Relaxed structures: WS2 on HfNI

In the stack, the two sheets are strained by up to about 3% to share a cell.

The stack (Hf6I6N6S8W4), relaxed in r2SCAN+rVV10:
30
Lattice="6.3663 0 0 -3.1832 5.5134 0 0 0 27.6503" pbc="T T F"
I 4.244 0 6.998
I 1.061 1.838 6.998
I -2.122 3.676 6.998
Hf 0 0 9.191
Hf 3.183 1.838 9.191
Hf 0 3.676 9.191
N 2.122 0 9.593
N -1.061 1.838 9.593
N 2.122 3.676 9.593
N 0 0 11.327
N 3.183 1.838 11.326
N 0 3.675 11.327
Hf 2.122 0 11.729
Hf -1.061 1.838 11.728
Hf 2.122 3.675 11.728
I 4.242 0.001 13.922
I 1.064 1.837 13.92
I 4.244 3.675 13.923
S 0.307 2.008 17.53
S 3.492 2.007 17.524
S -1.28 4.766 17.526
S 1.903 4.762 17.527
W 0.31 0.17 19.087
W 3.494 0.17 19.087
W -1.282 2.928 19.087
W 1.902 2.926 19.087
S 0.31 2.008 20.648
S 3.493 2.008 20.647
S -1.281 4.765 20.647
S 1.902 4.765 20.647
